Relaxed structures from a DFT study of the ligand transfer F* + SiCl4 → Cl* + SiFCl3, which hands Cl to a top Hf atom (originally bonded to 6 F) on amorphous HfOF2

They can include metastable forms and reference structures, such as a clean host or a free molecule. Learned potentials proposed many of the starting structures, and made any amorphous part.

A slab (Cl4F52Hf26O26Si), relaxed in r2SCAN+rVV10 with the first 36 atoms held:
109
Lattice="11.8 0 0 0 11.8 0 0 0 27.5" pbc="T T F"
F 8.302 3.018 6
F 3.425 2.494 6.614
F 1.346 1.052 7.099
F 0.21 4.776 7.08
F 6.943 0.965 7.198
F 10.165 1.207 7.404
F 5.303 10.45 7.397
O 11.278 10.572 7.471
O 2.032 9.123 7.688
Hf 8.49 2.426 7.787
F 11.496 7.227 7.981
Hf 2.991 1.745 8.289
F 5.58 5.36 8.307
F 3.144 11.524 8.331
F 10.253 3.521 8.374
Hf 11.736 0.439 8.486
Hf 0.27 9.194 8.462
Hf 3.799 9.376 8.499
O 4.122 7.472 8.623
O 7.626 3.801 8.783
Hf 11.379 5.32 8.775
F 4.939 1.356 8.904
F 7.758 10.149 8.856
Hf 6.371 11.631 8.862
F 3.465 3.66 9.016
F 1.748 5.72 8.99
F 9.46 5.774 9.131
O 8.056 1.02 9.328
O 1.35 1.747 9.431
Hf 3.831 5.732 9.371
F 10.28 8.85 9.618
Hf 7.201 5.455 9.745
O 7.505 7.398 9.68
O 0.691 10.729 9.743
O 5.174 10.18 9.813
O 10.751 1.074 10.111
F 0.14 4.142 10.287
F 2.736 9.277 10.295
Hf 8.417 8.893 10.504
F 11.473 6.657 10.596
O 5.39 5.458 10.713
F 6.266 0.165 10.899
F 9.155 10.893 10.96
Hf 8.943 1.131 11.105
Hf 0.349 2.28 11.199
F 3.137 6.314 11.185
F 3.435 11.626 11.159
F 9.807 2.93 11.306
F 7.261 2.487 11.503
F 7.998 5.132 11.572
Hf 1.558 10.546 11.624
O 2.189 2.946 11.721
F 4.813 8.171 11.659
O 7.019 9.559 11.813
Hf 5.058 10.327 11.872
O 0.444 9.014 12.113
O 0.822 0.532 12.225
F 4.784 2.471 12.156
O 9.203 8.129 12.185
Hf 4.91 6.233 12.543
Hf 11.142 7.369 12.503
F 7.824 0.596 12.802
F 10.214 0.792 12.823
O 3.16 9.988 12.91
O 11.662 2.977 13.059
F 5.345 0.216 13.172
F 6.155 4.386 13.154
O 10.039 5.635 13.153
O 6.727 6.86 13.156
Hf 6.446 2.028 13.322
Hf 3.139 3.007 13.33
O 0.718 6.045 13.305
O 3.612 4.929 13.41
Hf 7.48 8.711 13.619
Hf 8.075 5.357 13.834
F 8.07 3.14 13.876
O 5.574 9.471 13.884
F 8.83 10.315 13.878
O 3.945 7.276 14.032
Hf 11.768 1.12 14.132
F 2.062 1.545 14.336
Hf 11.361 4.562 14.279
F 11.046 8.219 14.454
F 4.872 2.421 14.582
F 1.757 4.005 14.617
Hf 3.677 9.162 14.596
Hf 2.32 6.144 14.666
F 8.557 7.268 14.7
O 0.404 11.093 14.654
O 1.845 8.126 14.999
F 7.19 0.853 15.091
F 9.986 0.78 15.304
F 9.594 4.575 15.281
F 11.574 2.682 15.485
F 7.07 5.203 15.453
Hf 0.442 9.433 15.635
F 7.442 9.548 15.678
F 0.425 5.694 15.77
Hf 8.568 11.242 15.751
F 2.558 10.302 15.875
F 10.172 10.063 16.155
F 3.099 5.708 16.355
Cl 4.755 8.241 17.017
Cl 5.107 11.527 17.012
F 0.533 9.335 17.527
F 8.281 11.586 17.579
Si 4.857 9.929 18.23
Cl 3.151 10.078 19.259
Cl 6.44 9.669 19.428

A slab (Cl4F52Hf26O26Si), relaxed in r2SCAN+rVV10 with the first 36 atoms held:
109
Lattice="11.8 0 0 0 11.8 0 0 0 27.5" pbc="T T F"
F 8.302 3.018 6
F 3.425 2.494 6.614
F 1.346 1.052 7.099
F 0.21 4.776 7.08
F 6.943 0.965 7.198
F 10.165 1.207 7.404
F 5.303 10.45 7.397
O 11.278 10.572 7.471
O 2.032 9.123 7.688
Hf 8.49 2.426 7.787
F 11.496 7.227 7.981
Hf 2.991 1.745 8.289
F 5.58 5.36 8.307
F 3.144 11.524 8.331
F 10.253 3.521 8.374
Hf 11.736 0.439 8.486
Hf 0.27 9.194 8.462
Hf 3.799 9.376 8.499
O 4.122 7.472 8.623
O 7.626 3.801 8.783
Hf 11.379 5.32 8.775
F 4.939 1.356 8.904
F 7.758 10.149 8.856
Hf 6.371 11.631 8.862
F 3.465 3.66 9.016
F 1.748 5.72 8.99
F 9.46 5.774 9.131
O 8.056 1.02 9.328
O 1.35 1.747 9.431
Hf 3.831 5.732 9.371
F 10.28 8.85 9.618
Hf 7.201 5.455 9.745
O 7.505 7.398 9.68
O 0.691 10.729 9.743
O 5.174 10.18 9.813
O 10.751 1.074 10.111
F 0.121 4.137 10.294
F 2.728 9.268 10.293
Hf 8.413 8.896 10.491
F 11.491 6.664 10.571
O 5.386 5.475 10.718
F 6.291 0.162 10.899
F 9.156 10.896 10.969
Hf 8.938 1.128 11.113
F 3.433 11.637 11.12
Hf 0.35 2.275 11.211
F 3.124 6.326 11.177
F 9.806 2.92 11.33
F 7.245 2.491 11.488
F 7.996 5.132 11.574
Hf 1.571 10.545 11.623
O 2.175 2.966 11.727
F 4.797 8.191 11.653
O 7.022 9.562 11.79
Hf 5.059 10.353 11.866
F 4.755 2.515 12.15
O 0.436 9.029 12.146
O 9.197 8.126 12.173
O 0.838 0.524 12.254
Hf 4.881 6.272 12.547
Hf 11.134 7.364 12.465
F 7.836 0.647 12.84
F 10.243 0.771 12.826
O 3.169 10.038 12.903
F 5.343 0.261 13.145
O 11.668 2.968 13.078
O 10.046 5.631 13.136
F 6.147 4.381 13.155
O 6.714 6.866 13.151
Hf 6.419 2.079 13.312
Hf 3.119 3.057 13.345
O 0.721 6.093 13.308
O 3.585 4.975 13.427
Hf 7.483 8.72 13.596
Hf 8.071 5.366 13.825
O 5.595 9.504 13.838
F 8.071 3.155 13.869
F 8.827 10.329 13.862
O 3.92 7.312 14.033
Hf 11.79 1.113 14.154
Hf 11.365 4.578 14.282
F 2.055 1.594 14.356
F 10.959 8.164 14.427
F 4.845 2.466 14.571
F 1.728 4.068 14.63
Hf 3.718 9.243 14.609
Hf 2.301 6.236 14.684
F 8.538 7.272 14.697
O 0.52 11.103 14.782
F 7.113 0.886 15.116
O 1.855 8.282 15.089
F 9.997 0.74 15.288
F 9.599 4.592 15.276
F 7.068 5.199 15.443
F 11.56 2.681 15.49
Hf 0.263 9.402 15.618
F 7.41 9.591 15.651
Hf 8.493 11.292 15.722
F 0.375 5.78 15.758
F 3.293 10.513 16.005
F 10.072 10.031 16.13
F 3.024 5.725 16.367
Cl 5.09 7.977 16.788
F 0.528 9.421 17.487
F 8.321 11.646 17.555
Cl 5.407 10.946 18.284
Si 4.91 9.021 18.573
Cl 3.02 8.838 19.204
Cl 6.206 8.143 19.837

A slab (Cl4F52Hf26O26Si), relaxed in r2SCAN+rVV10 with the first 36 atoms held:
109
Lattice="11.8 0 0 0 11.8 0 0 0 27.5" pbc="T T F"
F 8.302 3.018 6
F 3.425 2.494 6.614
F 1.346 1.052 7.099
F 0.21 4.776 7.08
F 6.943 0.965 7.198
F 10.165 1.207 7.404
F 5.303 10.45 7.397
O 11.278 10.572 7.471
O 2.032 9.123 7.688
Hf 8.49 2.426 7.787
F 11.496 7.227 7.981
Hf 2.991 1.745 8.289
F 5.58 5.36 8.307
F 3.144 11.524 8.331
F 10.253 3.521 8.374
Hf 11.736 0.439 8.486
Hf 0.27 9.194 8.462
Hf 3.799 9.376 8.499
O 4.122 7.472 8.623
O 7.626 3.801 8.783
Hf 11.379 5.32 8.775
F 4.939 1.356 8.904
F 7.758 10.149 8.856
Hf 6.371 11.631 8.862
F 3.465 3.66 9.016
F 1.748 5.72 8.99
F 9.46 5.774 9.131
O 8.056 1.02 9.328
O 1.35 1.747 9.431
Hf 3.831 5.732 9.371
F 10.28 8.85 9.618
Hf 7.201 5.455 9.745
O 7.505 7.398 9.68
O 0.691 10.729 9.743
O 5.174 10.18 9.813
O 10.751 1.074 10.111
F 0.138 4.143 10.288
F 2.736 9.277 10.294
Hf 8.418 8.894 10.499
F 11.474 6.658 10.601
O 5.39 5.457 10.713
F 6.269 0.164 10.898
F 9.158 10.893 10.961
Hf 8.941 1.129 11.107
Hf 0.349 2.281 11.199
F 3.136 6.309 11.184
F 3.433 11.625 11.157
F 9.807 2.927 11.311
F 7.263 2.484 11.511
F 8 5.13 11.571
Hf 1.559 10.548 11.625
O 2.187 2.947 11.721
F 4.818 8.167 11.653
O 7.021 9.558 11.807
Hf 5.057 10.321 11.869
O 0.446 9.014 12.116
O 0.817 0.533 12.226
F 4.783 2.469 12.156
O 9.204 8.129 12.183
Hf 4.908 6.228 12.544
Hf 11.144 7.372 12.508
F 7.822 0.591 12.806
F 10.209 0.793 12.834
O 3.161 9.983 12.905
O 11.661 2.977 13.063
F 5.337 0.211 13.166
F 6.157 4.382 13.154
O 10.045 5.632 13.152
O 6.727 6.854 13.159
Hf 6.44 2.018 13.326
Hf 3.138 3.007 13.332
O 0.723 6.059 13.319
O 3.613 4.925 13.414
Hf 7.49 8.703 13.607
Hf 8.077 5.349 13.833
F 8.061 3.126 13.892
O 5.58 9.467 13.879
F 8.841 10.313 13.87
O 3.926 7.278 14.011
Hf 11.765 1.124 14.135
F 2.055 1.551 14.337
Hf 11.365 4.565 14.282
F 11.062 8.227 14.462
F 4.868 2.42 14.58
F 1.751 4.008 14.614
Hf 3.685 9.165 14.594
O 0.421 11.095 14.647
Hf 2.326 6.146 14.679
F 8.57 7.258 14.688
F 7.163 0.811 15.097
O 1.864 8.132 15.067
F 9.989 0.77 15.327
F 9.596 4.572 15.28
F 11.57 2.684 15.489
F 7.075 5.207 15.453
Hf 0.449 9.454 15.646
F 7.456 9.522 15.646
Hf 8.563 11.225 15.745
F 0.427 5.692 15.783
F 2.632 10.35 15.854
F 10.178 10.057 16.164
F 3.119 5.662 16.347
Cl 4.984 8.336 16.93
F 0.574 9.471 17.538
F 8.147 11.495 17.559
Si 4.083 8.634 18.797
Cl 3.566 10.565 18.938
Cl 2.519 7.403 18.953
Cl 5.521 8.17 20.122

A slab (ClF51Hf26O26), relaxed in r2SCAN+rVV10 with the first 36 atoms held:
104
Lattice="11.8 0 0 0 11.8 0 0 0 27.5" pbc="T T F"
F 8.302 3.018 6
F 3.425 2.494 6.614
F 1.346 1.052 7.099
F 0.21 4.776 7.08
F 6.943 0.965 7.198
F 10.165 1.207 7.404
F 5.303 10.45 7.397
O 11.278 10.572 7.471
O 2.032 9.123 7.688
Hf 8.49 2.426 7.787
F 11.496 7.227 7.981
Hf 2.991 1.745 8.289
F 5.58 5.36 8.307
F 3.144 11.524 8.331
F 10.253 3.521 8.374
Hf 11.736 0.439 8.486
Hf 0.27 9.194 8.462
Hf 3.799 9.376 8.499
O 4.122 7.472 8.623
O 7.626 3.801 8.783
Hf 11.379 5.32 8.775
F 4.939 1.356 8.904
F 7.758 10.149 8.856
Hf 6.371 11.631 8.862
F 3.465 3.66 9.016
F 1.748 5.72 8.99
F 9.46 5.774 9.131
O 8.056 1.02 9.328
O 1.35 1.747 9.431
Hf 3.831 5.732 9.371
F 10.28 8.85 9.618
Hf 7.201 5.455 9.745
O 7.505 7.398 9.68
O 0.691 10.729 9.743
O 5.174 10.18 9.813
O 10.751 1.074 10.111
F 0.12 4.137 10.295
F 2.728 9.27 10.292
Hf 8.415 8.897 10.486
F 11.492 6.668 10.576
O 5.385 5.48 10.724
F 6.287 0.165 10.898
F 9.155 10.895 10.976
Hf 8.937 1.129 11.118
F 3.428 11.647 11.099
Hf 0.352 2.275 11.217
F 3.115 6.317 11.179
F 9.814 2.916 11.342
F 7.243 2.485 11.486
F 8.006 5.116 11.564
Hf 1.566 10.556 11.618
O 2.175 2.973 11.736
F 4.76 8.186 11.667
O 7.016 9.552 11.773
Hf 5.062 10.372 11.86
O 0.437 9.036 12.146
F 4.748 2.508 12.158
O 9.197 8.143 12.18
O 0.833 0.525 12.262
Hf 4.866 6.277 12.55
Hf 11.14 7.367 12.473
F 7.832 0.64 12.835
F 10.242 0.758 12.831
O 3.16 10.087 12.902
F 5.344 0.262 13.148
O 11.675 2.965 13.089
O 10.067 5.62 13.118
O 6.712 6.831 13.125
F 6.153 4.343 13.152
Hf 6.424 2.078 13.321
O 0.735 6.116 13.327
Hf 3.12 3.066 13.354
O 3.578 4.992 13.442
Hf 7.461 8.679 13.572
Hf 8.085 5.337 13.808
O 5.586 9.489 13.786
F 8.1 3.139 13.851
F 8.665 10.316 14.037
O 3.981 7.305 14.124
Hf 11.779 1.114 14.168
Hf 11.38 4.585 14.286
F 2.051 1.606 14.356
F 10.94 8.187 14.431
F 4.841 2.462 14.575
F 8.56 7.234 14.647
Hf 3.712 9.245 14.574
F 1.738 4.083 14.656
Hf 2.311 6.254 14.722
O 0.559 11.115 14.819
F 7.126 0.908 15.129
O 1.853 8.32 15.067
F 9.988 0.732 15.288
F 9.611 4.59 15.265
F 7.08 5.173 15.419
F 11.563 2.681 15.496
Hf 0.243 9.414 15.637
F 0.379 5.799 15.766
Hf 8.466 11.35 15.884
F 3.73 10.325 16.149
F 10.089 10.103 16.201
Cl 7.101 9.346 16.26
F 3.02 5.794 16.418
F 0.615 9.413 17.481
F 8.38 0.131 17.657
